Relaxed structures from a DFT study of interstitial H in amorphous In-Ga-Zn oxide (In:Ga:Zn = 5:1:6)

They can include metastable forms and reference structures, such as a clean host or a free molecule. Learned potentials proposed many of the starting structures, and made any amorphous part.

A periodic cell (Ga6HIn30O90Zn36, charge +1), relaxed in r2SCAN:
163
Lattice="12.7451 0 0 0 12.7451 0 0 0 12.7451" pbc="T T T"
O 6.23 1.594 0.018
Ga 2.992 5.18 0.148
O 6.835 4.517 0.163
O 9.018 12.517 0.179
O 10.621 6.255 0.301
O 1.158 11.583 0.28
O 3.814 3.557 0.504
O 4.133 6.549 0.508
O 4.788 11.031 0.471
O 9.386 8.896 0.592
O 1.265 2.112 0.66
Zn 11.322 9.2 0.805
Zn 8.625 3.992 0.851
O 1.395 5.669 1.005
Zn 3.003 11.634 1.094
Zn 12.325 12.394 1.066
Zn 8.959 10.839 1.246
Zn 12.364 2.678 1.427
In 5.804 3.121 1.432
O 10.955 11.032 1.394
O 2.585 9.507 1.529
In 9.164 6.993 1.642
O 7.124 7.077 1.73
Zn 3.302 7.648 1.82
In 9.351 1.234 1.87
In 5.669 9.616 1.894
O 11.476 1.093 2.171
In 2.663 2.328 2.157
O 7.725 2.565 2.154
O 9.123 4.966 2.413
O 12.259 8.672 2.471
O 7.652 10.047 2.484
O 2.927 12.743 2.743
O 4.631 2.146 2.847
O 12.208 3.858 2.932
O 2.854 4.276 2.997
O 4.819 8.075 3.104
In 1.105 5.402 3.215
In 1.303 9.457 3.179
O 0.375 11.432 3.178
O 9.043 12.325 3.205
O 5.933 4.624 3.338
O 2.057 7.337 3.344
Zn 6.226 6.644 3.407
O 5.266 11.02 3.544
In 11.006 11.457 3.49
Zn 10.651 4.932 3.609
O 9.697 7.501 3.596
In 4.823 0.321 3.709
O 1.261 1.817 3.895
In 7.913 3.716 3.919
Zn 7.288 11.442 3.866
Ga 1.482 12.695 3.895
O 9.66 2.344 3.977
Ga 11.419 8.085 3.97
Zn 8.458 9.022 4.004
O 12.034 6.241 4.113
In 11.766 2.095 4.216
Ga 4.258 4.361 4.194
O 6.793 0.487 4.579
O 10.383 9.786 4.56
Zn 9.057 0.748 4.885
O 7.284 7.497 4.862
In 3.504 7.803 4.854
O 2.463 9.76 4.909
O 11.142 0.163 5.014
O 9.297 4.859 5.175
Zn 4.332 10.542 5.236
O 4.31 5.915 5.291
O 1.522 4.933 5.405
Zn 8.959 6.714 5.415
O 7.652 10.215 5.483
O 3.874 3.137 5.569
O 12.449 8.418 5.581
O 1.393 12.389 5.686
In 1.761 2.865 5.843
O 4.302 12.5 5.784
O 7.12 3.121 5.882
O 12.466 2.557 6.139
In 0.145 6.375 6.077
Zn 6.614 8.571 6.29
O 4.698 8.944 6.286
Zn 12.341 12.457 6.424
In 6.243 0.62 6.545
O 2.003 7.417 6.553
In 10.807 9.424 6.604
O 8.596 0.275 6.741
Zn 5.494 3.549 6.714
Zn 8.577 4.027 6.774
In 1.379 9.452 6.846
O 9.943 7.556 6.852
Ga 8.164 11.161 6.947
Ga 2.784 12.479 6.882
In 3.088 5.659 7.041
O 12.4 10.615 7.249
O 2.277 1.403 7.568
Zn 11.667 3.471 7.603
O 11.949 5.394 7.611
O 2.751 10.847 7.718
O 6.561 11.61 7.728
O 5.289 1.799 7.89
O 9.741 2.968 7.902
O 9.552 10.52 7.901
O 1.944 4.202 8.146
O 4.618 4.581 8.06
O 11.868 0.338 8.203
In 9.902 0.92 8.262
O 8.35 5.47 8.311
O 6.586 8.447 8.281
Zn 4.564 8.753 8.278
In 10.379 6.316 8.519
In 3.453 2.773 8.715
O 3.577 7.111 8.828
Zn 0.743 1.279 8.945
O 0.914 9.039 9.12
Zn 12.389 11.34 9.126
O 12.249 2.841 9.409
In 7.166 6.847 9.396
Zn 8.835 3.873 9.494
Zn 6.019 1.57 9.634
In 6.427 10.883 9.647
Zn 9.611 9.72 9.694
Zn 2.467 10.574 9.683
Zn 4.208 5.461 9.791
O 4.555 10.067 9.811
O 10.426 7.896 9.904
O 1.287 12.184 9.873
In 0.917 4.318 10.02
In 2.004 7.504 10.133
O 7.532 2.741 10.235
O 9.706 0.91 10.321
O 10.267 4.841 10.309
O 1.995 2.316 10.384
O 4.742 2.909 10.391
O 0.276 6.328 10.448
Zn 12.125 8.802 10.399
O 11.185 10.66 10.498
O 5.852 5.792 10.636
O 8.049 10.193 10.642
O 6.399 12.729 10.642
O 2.681 5.305 11.021
In 11.044 2.587 11.158
Zn 6.265 3.903 11.157
Zn 9.802 6.466 11.33
O 7.99 7.111 11.326
O 2.618 9.168 11.29
Zn 10.544 12.196 11.53
In 1.355 0.531 11.714
In 8.011 1.185 11.694
Zn 3.545 2.333 11.775
Zn 4.456 9.593 11.774
O 11.978 0.772 11.97
O 12.57 3.921 12.069
Zn 7.902 8.958 12.08
O 12.621 8.461 12.29
Zn 5.263 12.723 12.348
O 3.375 0.497 12.357
H 0.587 3.396 12.431
In 12.595 6.259 12.528
O 5.982 8.744 12.611
O 9.56 2.566 12.702
In 6.176 6.581 12.684
Zn 1.374 9.65 12.709

A periodic cell (Ga6HIn30O90Zn36, charge +1), relaxed in HSE06:
163
Lattice="12.7451 0 0 0 12.7451 0 0 0 12.7451" pbc="T T T"
O 6.248 1.6 0.022
O 6.816 4.51 0.17
Ga 2.993 5.174 0.158
O 9.018 12.535 0.18
O 10.641 6.298 0.295
O 1.164 11.592 0.283
O 3.814 3.551 0.517
O 4.137 6.534 0.521
O 4.792 11.034 0.469
O 9.376 8.904 0.595
O 1.275 2.106 0.675
Zn 8.611 3.987 0.849
Zn 11.313 9.199 0.822
O 1.393 5.667 1.009
Zn 3.009 11.652 1.096
Zn 12.319 12.396 1.068
Zn 8.961 10.848 1.249
In 5.808 3.113 1.439
O 10.951 11.038 1.416
Zn 12.382 2.675 1.454
O 2.583 9.506 1.528
In 9.175 6.995 1.638
O 7.146 7.052 1.707
Zn 3.313 7.651 1.826
In 9.349 1.236 1.881
In 5.664 9.637 1.895
O 11.464 1.102 2.175
In 2.669 2.33 2.162
O 7.733 2.573 2.163
O 9.14 4.972 2.396
O 12.276 8.681 2.479
O 7.64 10.06 2.481
O 4.633 2.116 2.822
O 2.928 12.738 2.763
O 12.221 3.853 2.957
O 2.844 4.265 3.01
O 4.824 8.094 3.102
In 1.114 5.405 3.219
In 1.311 9.462 3.17
O 0.369 11.429 3.188
O 9.035 12.339 3.216
O 5.921 4.628 3.331
O 2.067 7.332 3.347
Zn 6.235 6.657 3.385
O 5.263 11.038 3.54
In 11 11.467 3.498
Zn 10.664 4.936 3.601
O 9.716 7.517 3.578
In 4.814 0.325 3.729
O 1.255 1.814 3.887
In 7.923 3.74 3.911
Zn 7.282 11.446 3.875
Ga 1.471 12.697 3.891
O 9.658 2.348 3.986
Ga 11.434 8.089 3.968
Zn 8.461 9.031 3.996
O 12.055 6.247 4.104
In 11.754 2.097 4.228
Ga 4.254 4.376 4.195
O 6.768 0.481 4.626
O 10.396 9.794 4.56
O 7.299 7.503 4.841
Zn 9.04 0.762 4.9
In 3.496 7.795 4.857
O 2.446 9.743 4.907
O 11.143 0.17 5.008
O 9.316 4.873 5.153
Zn 4.312 10.528 5.215
O 4.285 5.915 5.3
O 1.524 4.929 5.42
Zn 8.975 6.724 5.398
O 3.864 3.13 5.547
O 7.657 10.222 5.485
O 12.443 8.404 5.588
O 1.387 12.407 5.681
In 1.76 2.859 5.811
O 7.127 3.201 5.85
O 4.282 12.481 5.792
O 12.477 2.574 6.13
In 0.147 6.371 6.069
Zn 6.607 8.556 6.274
O 4.69 8.937 6.272
Zn 12.334 12.444 6.419
In 6.198 0.539 6.575
O 1.995 7.412 6.558
In 10.811 9.412 6.593
Zn 5.486 3.524 6.695
O 8.607 0.266 6.766
Zn 8.594 4.046 6.757
O 9.943 7.559 6.85
In 1.372 9.44 6.844
Ga 8.184 11.155 6.947
Ga 2.761 12.476 6.883
In 3.07 5.648 7.045
O 12.399 10.602 7.236
O 2.284 1.41 7.563
Zn 11.69 3.489 7.612
O 11.932 5.416 7.591
O 2.724 10.845 7.711
O 6.582 11.575 7.746
O 5.304 1.787 7.88
O 9.752 2.975 7.888
O 9.558 10.487 7.885
O 4.596 4.56 8.047
O 11.862 0.343 8.193
O 1.944 4.216 8.186
In 9.912 0.946 8.261
O 8.358 5.475 8.311
O 6.573 8.365 8.255
Zn 4.587 8.723 8.28
In 10.372 6.323 8.511
In 3.446 2.773 8.71
O 3.556 7.101 8.832
Zn 0.742 1.284 8.946
O 0.904 9.037 9.122
Zn 12.384 11.345 9.112
O 12.252 2.852 9.427
In 7.165 6.816 9.402
Zn 8.851 3.874 9.481
Zn 6.033 1.596 9.633
Zn 9.601 9.718 9.686
Zn 2.459 10.569 9.674
In 6.421 10.909 9.674
Zn 4.197 5.454 9.785
O 4.574 10.061 9.807
O 10.431 7.894 9.892
O 1.28 12.185 9.877
In 0.934 4.307 10.055
In 1.993 7.513 10.117
O 7.539 2.757 10.246
O 9.709 0.936 10.314
O 10.268 4.859 10.294
O 1.991 2.301 10.385
O 4.73 2.9 10.38
Zn 12.112 8.817 10.411
O 0.311 6.319 10.48
O 11.171 10.671 10.482
O 6.411 0.003 10.643
O 5.841 5.788 10.636
O 8.023 10.156 10.625
O 2.691 5.27 11.039
In 11.061 2.578 11.173
Zn 6.25 3.899 11.163
Zn 9.812 6.474 11.322
O 7.982 7.09 11.32
O 2.619 9.161 11.275
Zn 10.54 12.213 11.515
In 1.36 0.52 11.713
In 8.021 1.208 11.701
Zn 3.531 2.344 11.776
Zn 4.457 9.589 11.773
O 11.989 0.768 11.968
O 12.576 3.905 12.081
Zn 7.888 8.932 12.078
O 3.374 0.498 12.346
O 12.622 8.476 12.297
Zn 5.265 12.739 12.348
H 0.583 3.373 12.442
In 12.609 6.28 12.539
O 5.969 8.732 12.632
O 9.566 2.569 12.697
In 6.168 6.572 12.686
Zn 1.386 9.656 12.702

A periodic cell (Ga6HIn30O90Zn36, charge +1), relaxed in r2SCAN:
163
Lattice="12.7451 0 0 0 12.7451 0 0 0 12.7451" pbc="T T T"
O 6.214 1.595 0.029
O 6.797 4.505 0.186
Ga 2.95 5.13 0.171
O 1.219 11.502 0.236
O 9.029 12.506 0.193
O 10.584 6.361 0.302
O 4.798 11.025 0.489
O 3.743 3.499 0.551
O 4.092 6.488 0.553
O 9.333 8.896 0.587
Zn 11.283 9.09 0.814
O 1.1 1.915 0.9
Zn 8.59 3.978 0.858
Zn 0.165 3.6 1.018
O 1.263 5.455 0.987
Zn 12.357 12.168 1.011
Zn 3.012 11.6 1.123
Zn 8.955 10.828 1.243
O 10.948 10.94 1.418
In 5.777 3.1 1.458
O 2.595 9.465 1.541
H 12.32 1.494 1.614
In 9.115 6.994 1.66
In 9.396 1.26 1.847
O 7.08 7.06 1.753
Zn 3.348 7.641 1.853
In 5.681 9.611 1.924
O 11.609 1.018 2.129
In 2.644 2.258 2.215
O 7.708 2.546 2.169
O 9.124 4.958 2.402
O 12.253 8.626 2.49
O 7.666 10.056 2.513
O 2.939 12.691 2.779
O 4.62 2.134 2.889
O 12.286 3.883 2.856
O 2.835 4.247 3.031
O 4.826 8.071 3.143
In 1.304 9.411 3.187
O 0.401 11.388 3.161
O 9.116 12.35 3.188
In 1.12 5.407 3.317
O 5.928 4.604 3.375
Zn 6.215 6.625 3.449
O 2.071 7.308 3.351
In 11.036 11.401 3.499
Zn 10.66 4.897 3.574
O 9.68 7.489 3.607
O 5.283 11.002 3.562
In 4.836 0.298 3.727
O 9.757 2.346 3.866
In 7.907 3.675 3.923
Zn 7.326 11.464 3.869
Ga 1.497 12.639 3.932
O 1.312 1.771 3.979
Ga 11.406 8.053 3.993
Zn 8.451 9.018 4.037
In 11.877 2.136 4.123
Ga 4.246 4.339 4.219
O 12.006 6.208 4.17
O 6.817 0.492 4.543
O 10.373 9.769 4.581
O 11.24 0.184 4.939
Zn 9.208 0.76 4.864
O 7.277 7.496 4.888
In 3.512 7.797 4.891
O 2.475 9.739 4.91
O 9.255 4.811 5.165
O 4.298 5.902 5.313
Zn 4.354 10.542 5.255
Zn 8.947 6.675 5.409
O 1.519 4.937 5.469
O 7.65 10.231 5.497
O 3.865 3.139 5.609
O 12.449 8.415 5.586
O 1.412 12.315 5.716
O 4.334 12.504 5.801
In 1.755 2.859 5.906
O 7.099 3.04 5.909
O 12.442 2.589 6.112
In 0.126 6.383 6.133
Zn 6.63 8.582 6.321
O 4.708 8.947 6.307
Zn 12.346 12.467 6.421
In 6.313 0.718 6.512
O 1.997 7.423 6.585
In 10.803 9.413 6.625
O 8.677 0.301 6.692
Zn 5.482 3.559 6.746
Zn 8.537 4.021 6.793
O 9.923 7.55 6.833
In 1.383 9.476 6.843
Ga 8.186 11.206 6.933
Ga 2.817 12.475 6.896
In 3.069 5.648 7.072
O 12.392 10.617 7.243
O 2.269 1.387 7.587
Zn 11.663 3.468 7.621
O 11.888 5.388 7.607
O 2.779 10.84 7.732
O 6.621 11.719 7.744
O 5.275 1.797 7.896
O 9.723 2.982 7.921
O 9.546 10.526 7.901
O 4.604 4.582 8.089
O 11.868 0.328 8.193
O 1.925 4.186 8.205
In 9.916 0.946 8.287
O 8.261 5.46 8.262
O 6.586 8.475 8.31
Zn 4.559 8.772 8.296
In 10.319 6.328 8.515
In 3.439 2.762 8.739
O 3.599 7.107 8.838
Zn 0.735 1.256 8.975
O 0.916 9.078 9.119
Zn 12.396 11.335 9.127
O 12.217 2.795 9.429
In 7.107 6.818 9.385
Zn 8.832 3.89 9.517
Zn 6.022 1.565 9.625
In 6.434 10.908 9.626
Zn 9.583 9.736 9.695
Zn 2.464 10.584 9.697
Zn 4.168 5.438 9.826
O 4.565 10.093 9.823
O 10.407 7.939 9.885
O 1.286 12.186 9.895
In 0.884 4.258 10.121
In 1.997 7.513 10.089
O 7.533 2.737 10.244
O 10.172 5.003 10.245
O 9.702 0.898 10.343
O 1.987 2.28 10.432
O 4.738 2.895 10.403
O 0.292 6.347 10.364
Zn 12.116 8.809 10.383
O 11.182 10.652 10.486
O 5.818 5.77 10.66
O 8.045 10.249 10.667
O 6.378 12.736 10.661
O 2.658 5.268 11.058
Zn 6.264 3.888 11.168
In 11.096 2.504 11.257
Zn 9.746 6.563 11.336
O 7.917 7.145 11.314
O 2.64 9.137 11.279
Zn 10.507 12.152 11.517
In 7.996 1.17 11.704
In 1.351 0.531 11.76
Zn 3.563 2.31 11.786
Zn 4.461 9.607 11.778
O 11.975 0.666 11.99
O 12.387 4.041 11.974
Zn 7.851 8.979 12.068
O 12.617 8.433 12.28
O 3.361 0.506 12.432
In 12.524 6.24 12.408
Zn 5.251 12.719 12.367
O 5.948 8.727 12.648
O 9.52 2.534 12.722
In 6.141 6.57 12.696
Zn 1.402 9.568 12.707

A periodic cell (Ga6HIn30O90Zn36, charge +1), relaxed in HSE06:
163
Lattice="12.7451 0 0 0 12.7451 0 0 0 12.7451" pbc="T T T"
O 6.239 1.587 0.044
O 6.773 4.491 0.198
Ga 2.955 5.114 0.182
O 1.226 11.507 0.239
O 9.034 12.522 0.196
O 10.607 6.416 0.294
O 4.8 11.024 0.485
O 3.748 3.485 0.571
O 4.091 6.473 0.557
O 9.32 8.904 0.588
Zn 11.277 9.081 0.825
O 1.12 1.919 0.911
Zn 8.572 3.97 0.862
Zn 0.183 3.602 1.025
O 1.265 5.453 0.989
Zn 12.371 12.168 1.034
Zn 3.019 11.618 1.12
Zn 8.962 10.833 1.246
O 10.953 10.943 1.432
In 5.779 3.079 1.464
O 2.591 9.455 1.538
H 12.321 1.5 1.616
O 7.1 7.03 1.731
In 9.125 6.994 1.654
In 9.4 1.264 1.858
Zn 3.353 7.635 1.858
In 5.672 9.629 1.925
O 11.614 1.028 2.127
In 2.648 2.262 2.231
O 7.713 2.552 2.186
O 9.14 4.964 2.383
O 12.266 8.635 2.5
O 7.651 10.07 2.508
O 2.938 12.691 2.792
O 4.621 2.108 2.876
O 12.3 3.882 2.87
O 2.828 4.242 3.045
O 4.827 8.082 3.138
In 1.312 9.412 3.175
O 0.399 11.386 3.166
O 9.119 12.361 3.196
In 1.123 5.405 3.328
O 5.921 4.607 3.388
Zn 6.225 6.635 3.428
O 2.075 7.3 3.357
In 11.034 11.402 3.502
Zn 10.666 4.891 3.567
O 9.694 7.504 3.588
O 5.273 11.013 3.557
In 4.825 0.297 3.745
O 9.77 2.35 3.863
In 7.904 3.686 3.924
Zn 7.319 11.469 3.876
Ga 1.489 12.642 3.928
O 1.311 1.77 3.982
Ga 11.416 8.051 3.991
Zn 8.451 9.027 4.028
In 11.883 2.139 4.125
Ga 4.24 4.356 4.226
O 12.016 6.209 4.166
O 6.793 0.484 4.57
O 10.382 9.775 4.579
O 11.254 0.188 4.924
Zn 9.227 0.767 4.873
O 7.29 7.503 4.867
In 3.503 7.792 4.892
O 2.458 9.722 4.906
O 9.251 4.816 5.145
Zn 4.34 10.533 5.244
O 4.271 5.906 5.328
Zn 8.96 6.682 5.39
O 1.515 4.936 5.481
O 7.652 10.24 5.499
O 3.852 3.142 5.599
O 12.44 8.401 5.591
O 1.413 12.327 5.71
O 4.325 12.493 5.81
In 1.755 2.858 5.896
O 7.1 3.068 5.896
O 12.452 2.605 6.105
In 0.124 6.382 6.127
Zn 6.623 8.566 6.305
O 4.7 8.94 6.294
Zn 12.345 12.459 6.414
In 6.294 0.687 6.525
O 1.985 7.42 6.594
In 10.802 9.402 6.613
O 8.701 0.3 6.708
Zn 5.469 3.547 6.74
Zn 8.543 4.026 6.782
O 9.924 7.549 6.828
In 1.373 9.47 6.835
Ga 8.201 11.211 6.928
Ga 2.805 12.475 6.894
In 3.049 5.641 7.08
O 12.386 10.607 7.221
O 2.279 1.393 7.585
Zn 11.682 3.487 7.63
O 11.876 5.412 7.595
O 2.753 10.839 7.721
O 6.645 11.719 7.755
O 5.288 1.793 7.893
O 9.733 2.988 7.913
O 9.545 10.497 7.879
O 4.58 4.571 8.087
O 11.866 0.332 8.183
O 1.922 4.187 8.229
In 9.933 0.97 8.291
O 8.261 5.458 8.257
O 6.572 8.39 8.283
Zn 4.582 8.741 8.298
In 10.31 6.337 8.507
In 3.434 2.764 8.742
O 3.569 7.101 8.848
Zn 0.735 1.26 8.977
O 0.886 9.09 9.115
Zn 12.394 11.333 9.109
O 12.217 2.804 9.448
In 7.106 6.785 9.392
Zn 8.845 3.894 9.507
Zn 6.038 1.589 9.629
In 6.428 10.945 9.637
Zn 9.57 9.741 9.683
Zn 2.464 10.592 9.684
Zn 4.149 5.442 9.831
O 4.588 10.091 9.813
O 10.407 7.944 9.87
O 1.278 12.186 9.896
In 0.898 4.245 10.149
In 1.971 7.547 10.06
O 10.166 5.033 10.229
O 9.71 0.926 10.34
O 7.542 2.754 10.263
O 1.978 2.261 10.432
O 4.726 2.876 10.4
O 0.337 6.335 10.395
Zn 12.092 8.833 10.403
O 11.164 10.669 10.469
O 8.011 10.21 10.643
O 6.397 0.009 10.663
O 5.806 5.765 10.663
O 2.669 5.19 11.08
Zn 6.243 3.883 11.176
In 11.117 2.493 11.279
Zn 9.754 6.583 11.328
O 7.906 7.122 11.311
O 2.639 9.146 11.252
Zn 10.512 12.172 11.513
In 8.01 1.188 11.713
In 1.358 0.515 11.756
Zn 3.539 2.322 11.791
Zn 4.465 9.602 11.77
O 11.992 0.667 11.992
O 12.379 4.042 11.984
Zn 7.832 8.955 12.065
O 12.622 8.441 12.283
O 3.362 0.499 12.409
In 12.538 6.244 12.415
Zn 5.254 12.73 12.364
O 9.531 2.531 12.733
In 6.132 6.558 12.699
O 5.931 8.712 12.668
Zn 1.415 9.572 12.697

A periodic cell (Ga6HIn30O90Zn36, charge +1), relaxed in r2SCAN:
163
Lattice="12.7451 0 0 0 12.7451 0 0 0 12.7451" pbc="T T T"
O 6.243 1.529 0.054
O 6.795 4.509 0.17
Ga 2.97 5.198 0.194
O 9.031 12.528 0.168
O 10.555 6.3 0.295
O 1.256 11.573 0.265
H 3.251 0.631 0.398
O 4.127 6.561 0.521
O 4.733 11.008 0.523
O 3.785 3.562 0.561
O 9.373 8.934 0.595
O 1.412 1.798 0.76
Zn 8.606 4.007 0.848
Zn 11.319 9.198 0.778
O 1.386 5.716 1.032
Zn 12.535 2.854 1.086
Zn 12.433 12.474 1.096
Zn 8.999 10.872 1.241
O 11.028 11.071 1.33
Zn 2.957 11.307 1.338
In 5.806 3.078 1.434
In 9.131 7.019 1.646
O 2.471 9.401 1.565
O 7.086 7.121 1.749
In 9.43 1.28 1.831
Zn 3.28 7.601 1.871
In 5.734 9.551 1.923
O 11.565 1.249 2.04
O 7.734 2.561 2.157
In 2.645 2.406 2.269
O 9.108 4.981 2.404
O 12.196 8.674 2.481
O 7.691 10.074 2.493
O 4.626 2.109 2.841
O 12.308 3.872 2.816
O 2.973 12.639 2.764
O 2.885 4.345 3.038
O 4.802 8.052 3.13
In 1.084 5.409 3.228
O 0.42 11.41 3.158
O 9.111 12.353 3.167
In 1.234 9.377 3.269
O 5.942 4.623 3.395
Zn 6.227 6.636 3.443
O 2.041 7.316 3.413
In 11.046 11.41 3.438
O 5.295 10.976 3.548
Zn 10.658 4.862 3.554
O 9.643 7.505 3.605
In 4.848 0.285 3.708
O 1.354 1.789 3.944
O 9.734 2.385 3.927
In 7.909 3.681 3.924
Zn 7.335 11.477 3.851
Ga 1.53 12.653 3.915
Ga 11.365 8.052 3.969
Zn 8.445 9.043 4.037
In 11.87 2.116 4.064
O 11.98 6.209 4.124
Ga 4.268 4.402 4.258
O 6.812 0.498 4.532
O 10.364 9.798 4.555
Zn 9.221 0.759 4.849
O 11.245 0.174 4.9
O 7.262 7.518 4.892
In 3.512 7.806 4.901
O 2.478 9.756 4.924
O 9.246 4.839 5.164
Zn 4.365 10.546 5.249
O 1.518 4.942 5.441
O 4.313 5.932 5.368
Zn 8.933 6.694 5.407
O 12.462 8.435 5.517
O 7.639 10.242 5.493
O 3.873 3.154 5.601
O 1.421 12.349 5.701
O 4.339 12.505 5.792
In 1.754 2.873 5.884
O 7.098 3.041 5.921
O 12.448 2.564 6.074
In 0.126 6.393 6.071
Zn 6.618 8.601 6.324
O 4.697 8.956 6.323
Zn 12.348 12.473 6.385
In 6.318 0.734 6.504
O 1.98 7.43 6.586
In 10.813 9.425 6.588
O 8.68 0.305 6.677
Zn 5.491 3.578 6.756
Zn 8.562 4.014 6.772
O 9.956 7.554 6.814
In 1.391 9.472 6.855
Ga 8.191 11.215 6.924
Ga 2.821 12.477 6.887
In 3.036 5.656 7.089
O 12.403 10.617 7.222
O 2.275 1.396 7.57
Zn 11.686 3.477 7.576
O 11.908 5.399 7.568
O 2.774 10.845 7.733
O 6.628 11.729 7.739
O 5.279 1.797 7.902
O 9.742 2.991 7.905
O 9.559 10.528 7.879
O 4.6 4.6 8.086
O 11.867 0.327 8.163
O 1.921 4.187 8.218
In 9.915 0.951 8.268
O 8.292 5.483 8.277
O 6.573 8.494 8.319
Zn 4.533 8.75 8.307
In 10.347 6.313 8.496
In 3.452 2.772 8.709
Zn 0.72 1.274 8.906
O 3.545 7.115 8.868
O 0.892 9.051 9.131
Zn 12.375 11.33 9.1
O 12.235 2.822 9.395
In 7.146 6.856 9.398
Zn 8.806 3.885 9.486
In 6.43 10.867 9.596
Zn 5.986 1.533 9.652
Zn 9.603 9.746 9.675
Zn 2.454 10.55 9.69
Zn 4.177 5.463 9.823
O 4.55 10.077 9.832
O 1.284 12.169 9.847
O 10.4 7.914 9.871
In 1.947 7.495 10.148
O 7.506 2.736 10.218
In 0.897 4.231 10.167
O 9.709 0.917 10.317
O 10.21 4.914 10.252
O 1.984 2.259 10.396
O 4.732 2.901 10.397
Zn 12.091 8.8 10.411
O 0.28 6.276 10.459
O 11.184 10.668 10.488
O 5.835 5.8 10.641
O 8.045 10.21 10.628
O 6.391 12.695 10.654
Zn 6.26 3.912 11.139
O 2.688 5.219 11.071
In 11.041 2.613 11.178
Zn 9.783 6.515 11.311
O 7.956 7.133 11.334
O 2.606 9.151 11.3
Zn 10.553 12.193 11.549
In 1.314 0.502 11.665
In 8.016 1.191 11.681
Zn 3.436 2.519 11.748
Zn 4.442 9.576 11.78
O 11.98 0.768 11.944
O 12.445 3.915 12.135
Zn 7.902 8.985 12.067
O 3.484 0.559 12.205
O 12.594 8.405 12.277
Zn 5.389 12.609 12.398
In 12.523 6.114 12.525
O 5.981 8.761 12.62
O 9.493 2.578 12.665
In 6.164 6.586 12.688
Zn 1.313 9.617 12.688

A periodic cell (Ga6HIn30O90Zn36, charge +1), relaxed in HSE06:
163
Lattice="12.7451 0 0 0 12.7451 0 0 0 12.7451" pbc="T T T"
O 6.285 1.51 0.083
O 6.767 4.486 0.18
Ga 2.972 5.148 0.246
O 9.044 12.538 0.165
O 10.592 6.37 0.282
O 1.26 11.592 0.27
H 3.244 0.706 0.395
O 4.106 6.539 0.511
O 4.736 11.015 0.508
O 3.809 3.523 0.622
O 9.355 8.934 0.588
O 1.434 1.823 0.768
Zn 11.306 9.173 0.798
Zn 8.579 3.994 0.851
Zn 12.553 2.863 1.105
O 1.381 5.691 1.051
Zn 12.414 12.474 1.085
Zn 9.006 10.873 1.237
Zn 2.964 11.327 1.329
In 5.811 3.041 1.445
O 11.029 11.058 1.353
In 9.14 7.011 1.638
O 2.478 9.406 1.551
O 7.106 7.078 1.721
In 9.436 1.281 1.84
Zn 3.288 7.601 1.868
In 5.72 9.575 1.919
O 11.561 1.255 2.043
O 7.742 2.564 2.176
In 2.662 2.4 2.29
O 9.132 4.982 2.381
O 12.219 8.663 2.488
O 7.675 10.081 2.482
O 12.321 3.869 2.84
O 2.976 12.635 2.779
O 4.635 2.088 2.861
O 2.875 4.337 3.063
O 4.804 8.063 3.118
In 1.087 5.409 3.245
In 1.249 9.379 3.245
O 0.42 11.399 3.171
O 9.117 12.359 3.17
O 5.943 4.628 3.422
Zn 6.238 6.644 3.42
O 2.049 7.314 3.413
In 11.049 11.413 3.443
O 5.289 10.983 3.542
Zn 10.663 4.856 3.554
O 9.662 7.514 3.583
In 4.843 0.277 3.729
O 1.353 1.786 3.944
O 9.743 2.391 3.93
In 7.908 3.686 3.928
Zn 7.335 11.475 3.853
Ga 1.523 12.653 3.908
Ga 11.381 8.045 3.967
Zn 8.45 9.048 4.021
In 11.872 2.119 4.066
O 11.992 6.205 4.133
Ga 4.267 4.415 4.269
O 10.377 9.799 4.545
O 6.801 0.485 4.553
O 11.258 0.182 4.885
Zn 9.235 0.763 4.852
O 7.276 7.526 4.865
In 3.505 7.801 4.902
O 2.467 9.738 4.914
O 9.232 4.84 5.149
Zn 4.358 10.538 5.244
O 4.288 5.939 5.383
Zn 8.943 6.699 5.383
O 1.517 4.947 5.465
O 12.454 8.418 5.528
O 7.645 10.247 5.491
O 3.858 3.17 5.606
O 1.427 12.36 5.691
O 4.34 12.496 5.798
In 1.753 2.874 5.871
O 7.093 3.05 5.917
O 12.457 2.587 6.068
In 0.129 6.396 6.079
Zn 6.616 8.581 6.308
O 4.692 8.947 6.311
Zn 12.352 12.477 6.375
In 6.319 0.727 6.509
O 1.976 7.435 6.614
In 10.808 9.416 6.571
O 8.708 0.307 6.69
Zn 5.478 3.574 6.763
Zn 8.561 4.013 6.765
O 9.946 7.558 6.805
In 1.376 9.483 6.826
Ga 8.203 11.224 6.911
Ga 2.818 12.486 6.875
In 3.022 5.644 7.098
O 12.391 10.618 7.178
O 2.286 1.405 7.558
Zn 11.704 3.505 7.588
O 11.893 5.431 7.568
O 2.749 10.853 7.714
O 6.652 11.739 7.742
O 5.29 1.794 7.892
O 9.752 2.998 7.897
O 9.552 10.499 7.851
O 4.581 4.601 8.099
O 11.873 0.332 8.155
O 1.925 4.189 8.25
In 9.94 0.976 8.267
O 8.282 5.473 8.272
O 6.557 8.396 8.29
Zn 4.563 8.713 8.309
In 10.319 6.328 8.482
In 3.452 2.768 8.71
Zn 0.723 1.276 8.912
O 3.513 7.107 8.91
O 0.812 9.101 9.107
Zn 12.39 11.315 9.073
O 12.226 2.835 9.416
In 7.119 6.801 9.403
Zn 8.83 3.887 9.484
Zn 6.013 1.551 9.643
In 6.43 10.913 9.601
Zn 9.575 9.748 9.652
Zn 2.488 10.609 9.672
O 4.579 10.083 9.811
Zn 4.115 5.452 9.862
O 10.393 7.92 9.856
O 1.278 12.17 9.857
In 1.896 7.608 10.073
O 7.52 2.752 10.238
In 0.915 4.201 10.197
O 10.208 4.963 10.229
O 9.715 0.945 10.309
O 1.964 2.208 10.376
O 4.73 2.856 10.388
Zn 12.037 8.849 10.442
O 0.413 6.259 10.518
O 11.152 10.693 10.453
O 8.003 10.165 10.605
O 5.798 5.787 10.651
O 6.409 12.714 10.657
Zn 6.232 3.9 11.143
O 2.739 4.93 11.147
In 11.062 2.589 11.203
Zn 9.783 6.539 11.306
O 7.931 7.101 11.325
O 2.599 9.206 11.254
Zn 10.548 12.209 11.528
In 1.328 0.502 11.671
In 8.031 1.206 11.69
Zn 3.393 2.592 11.735
Zn 4.447 9.584 11.765
O 11.995 0.759 11.946
O 12.429 3.917 12.143
Zn 7.872 8.95 12.06
O 3.483 0.6 12.213
O 12.6 8.431 12.274
Zn 5.375 12.637 12.387
In 12.547 6.117 12.533
O 5.952 8.74 12.642
O 9.503 2.575 12.672
In 6.144 6.564 12.692
Zn 1.326 9.637 12.674
